Relaxed crystal structures

Li7Ti7Nb5O30 (P3), relaxed in r2SCAN+rVV10:
{"group": "P3", "cell": {"a": 5.086, "c": 23.355}, "sites": [["Li", "1a", 0, 0, 0], ["Li", "1a", 0, 0, 0.1565], ["Li", "1a", 0, 0, 0.4011], ["Li", "1a", 0, 0, 0.7054], ["Li", "1b", "1/3", "2/3", 0.3521], ["Li", "1b", "1/3", "2/3", 0.6159], ["Li", "1c", "2/3", "1/3", 0.283], ["Ti", "1b", "1/3", "2/3", 0.0892], ["Ti", "1b", "1/3", "2/3", 0.7698], ["Ti", "1b", "1/3", "2/3", 0.9622], ["Ti", "1c", "2/3", "1/3", 0.0576], ["Ti", "1c", "2/3", "1/3", 0.1823], ["Ti", "1c", "2/3", "1/3", 0.668], ["Ti", "1c", "2/3", "1/3", 0.7928], ["Nb", "1a", 0, 0, 0.2797], ["Nb", "1a", 0, 0, 0.5784], ["Nb", "1a", 0, 0, 0.8774], ["Nb", "1b", "1/3", "2/3", 0.4862], ["Nb", "1c", "2/3", "1/3", 0.3914], ["O", "3d", 0.005, 0.6729, 0.8244], ["O", "3d", 0.0119, 0.6421, 0.4299], ["O", "3d", 0.0241, 0.6371, 0.026], ["O", "3d", 0.0467, 0.3244, 0.9253], ["O", "3d", 0.0512, 0.3392, 0.533], ["O", "3d", 0.3243, 0.291, 0.6329], ["O", "3d", 0.3329, 0.2576, 0.2266], ["O", "3d", 0.3325, 0.0492, 0.3327], ["O", "3d", 0.3844, 0.0229, 0.1216], ["O", "3d", 0.3944, 0.0171, 0.7326]]}

LiZnNbO4 (P4322), relaxed in r2SCAN+rVV10:
{"group": "P4_322", "cell": {"a": 6.056, "c": 8.318}, "sites": [["Li", "4a", 0, 0.2154, 0], ["Zn", "4c", 0.2588, 0.2588, 0.625], ["Nb", "4b", 0.5, 0.2121, 0], ["O", "8d", 0.0156, 0.262, 0.2522], ["O", "8d", 0.2651, 0.4807, 0.015]]}

Li4Ge5O12 (P-1), relaxed in r2SCAN+rVV10:
{"group": "P-1", "cell": {"a": 5.086, "b": 9.087, "c": 9.535, "alpha": 73.11, "beta": 78.4, "gamma": 79.06}, "sites": [["Li", "2i", 0.1352, 0.4088, 0.4055], ["Li", "2i", 0.273, 0.9056, 0.0235], ["Li", "2i", 0.3131, 0.7693, 0.5563], ["Li", "2i", 0.3471, 0.5769, 0.1125], ["Ge", "2i", 0.1182, 0.5947, 0.851], ["Ge", "2i", 0.1894, 0.253, 0.9355], ["Ge", "2i", 0.1824, 0.0997, 0.68], ["Ge", "2i", 0.27, 0.0972, 0.2704], ["Ge", "2i", 0.4102, 0.4197, 0.6452], ["O", "2i", 0.0509, 0.2599, 0.3034], ["O", "2i", 0.0515, 0.4302, 0.7753], ["O", "2i", 0.1078, 0.9325, 0.3756], ["O", "2i", 0.1012, 0.0992, 0.8662], ["O", "2i", 0.1498, 0.7338, 0.9505], ["O", "2i", 0.234, 0.4221, 0.0143], ["O", "2i", 0.265, 0.5685, 0.4836], ["O", "2i", 0.3172, 0.2632, 0.5674], ["O", "2i", 0.3488, 0.0982, 0.084], ["O", "2i", 0.4248, 0.9342, 0.658], ["O", "2i", 0.4463, 0.5799, 0.7305], ["O", "2i", 0.485, 0.7307, 0.188]]}

Li2Co3NbO8 (P63mc), relaxed in r2SCAN+rVV10:
{"group": "P6_3mc", "cell": {"a": 5.677, "c": 9.261}, "sites": [["Li", "2a", 0, 0, 0], ["Li", "2b", "1/3", "2/3", 0.0981], ["Co", "6c", 0.1692, 0.8308, 0.7812], ["Nb", "2b", "1/3", "2/3", 0.5022], ["O", "2a", 0, 0, 0.1871], ["O", "2b", "1/3", "2/3", 0.8855], ["O", "6c", 0.164, 0.836, 0.3977], ["O", "6c", 0.4823, 0.5177, 0.6623]]}

Li2Co3NbO8 (R-3m), relaxed in r2SCAN+rVV10:
{"group": "R-3m", "cell": {"a": 5.729, "c": 14.031}, "sites": [["Li", "6c", 0, 0, 0.3757], ["Co", "9d", 0.5, 0, 0.5], ["Nb", "3a", 0, 0, 0], ["O", "6c", 0, 0, 0.2347], ["O", "18h", 0.1547, 0.8453, 0.0901]]}

Li4CrO5 (C2/c), relaxed in r2SCAN+rVV10:
{"group": "C2/c", "cell": {"a": 8.562, "b": 5.703, "c": 7.688, "beta": 98.18}, "sites": [["Li", "8f", 0.1084, 0.1704, 0.4449], ["Li", "8f", 0.1986, 0.3353, 0.1482], ["Cr", "4e", 0, 0.6699, 0.25], ["O", "4e", 0, 0.3692, 0.25], ["O", "8f", 0.0887, 0.1797, 0.9292], ["O", "8f", 0.1839, 0.3311, 0.6591]]}

Li4CrO5 (P-1), relaxed in r2SCAN+rVV10:
{"group": "P-1", "cell": {"a": 5.02, "b": 7.439, "c": 4.9, "alpha": 102.88, "beta": 102.17, "gamma": 106.34}, "sites": [["Li", "1b", 0, 0, 0.5], ["Li", "1c", 0, 0.5, 0], ["Li", "2i", 0.8227, 0.2958, 0.4143], ["Li", "2i", 0.3928, 0.3926, 0.6777], ["Li", "2i", 0.615, 0.0979, 0.7889], ["Cr", "2i", 0.2619, 0.22, 0.0885], ["O", "2i", 0.2045, 0.9808, 0.875], ["O", "2i", 0.5798, 0.3427, 0.0529], ["O", "2i", 0.1889, 0.4153, 0.3165], ["O", "2i", 0.3917, 0.1587, 0.4113], ["O", "2i", 0.0195, 0.246, 0.7836]]}
